Relaxed crystal structures

Pa3SnN4 (P4/mmm), relaxed in r2SCAN:
{"group": "P4/mmm", "cell": {"a": 3.873, "c": 9.303}, "sites": [["Pa", "1a", 0, 0, 0], ["Pa", "2h", 0.5, 0.5, 0.2655], ["Sn", "1b", 0, 0, 0.5], ["N", "4i", 0, 0.5, 0.1496]]}

LiPa2Os4Sn (P4/mmm), relaxed in r2SCAN:
{"group": "P4/mmm", "cell": {"a": 4.675, "c": 6.6}, "sites": [["Li", "1a", 0, 0, 0], ["Sn", "1d", 0.5, 0.5, 0.5], ["Pa", "1c", 0.5, 0.5, 0], ["Pa", "1b", 0, 0, 0.5], ["Os", "4i", 0, 0.5, 0.2491]]}

LiPa2Ru4Sn (P4/mmm), relaxed in r2SCAN:
{"group": "P4/mmm", "cell": {"a": 4.633, "c": 6.56}, "sites": [["Li", "1a", 0, 0, 0], ["Sn", "1d", 0.5, 0.5, 0.5], ["Pa", "1c", 0.5, 0.5, 0], ["Pa", "1b", 0, 0, 0.5], ["Ru", "4i", 0, 0.5, 0.2504]]}

Pa2Ru4ZnSn (P4/mmm), relaxed in r2SCAN:
{"group": "P4/mmm", "cell": {"a": 4.65, "c": 6.556}, "sites": [["Zn", "1a", 0, 0, 0], ["Sn", "1d", 0.5, 0.5, 0.5], ["Pa", "1c", 0.5, 0.5, 0], ["Pa", "1b", 0, 0, 0.5], ["Ru", "4i", 0, 0.5, 0.249]]}

Pa2SnN2 (I4/mmm), relaxed in r2SCAN:
{"group": "I4/mmm", "cell": {"a": 3.926, "c": 12.45}, "sites": [["Sn", "2a", 0, 0, 0], ["N", "4d", 0, 0.5, 0.25], ["Pa", "4e", 0, 0, 0.3429]]}

Pa2HfSnN4 (P4/mmm), relaxed in r2SCAN:
{"group": "P4/mmm", "cell": {"a": 3.827, "c": 9.45}, "sites": [["Hf", "1a", 0, 0, 0], ["Pa", "2h", 0.5, 0.5, 0.2435], ["Sn", "1b", 0, 0, 0.5], ["N", "4i", 0, 0.5, 0.1386]]}

Th2Pa2SnN4Te (P4/mmm), relaxed in r2SCAN:
{"group": "P4/mmm", "cell": {"a": 4.01, "c": 12.832}, "sites": [["Sn", "1a", 0, 0, 0], ["Pa", "2h", 0.5, 0.5, 0.1514], ["N", "4i", 0, 0.5, 0.2398], ["Th", "2g", 0, 0, 0.331], ["Te", "1d", 0.5, 0.5, 0.5]]}
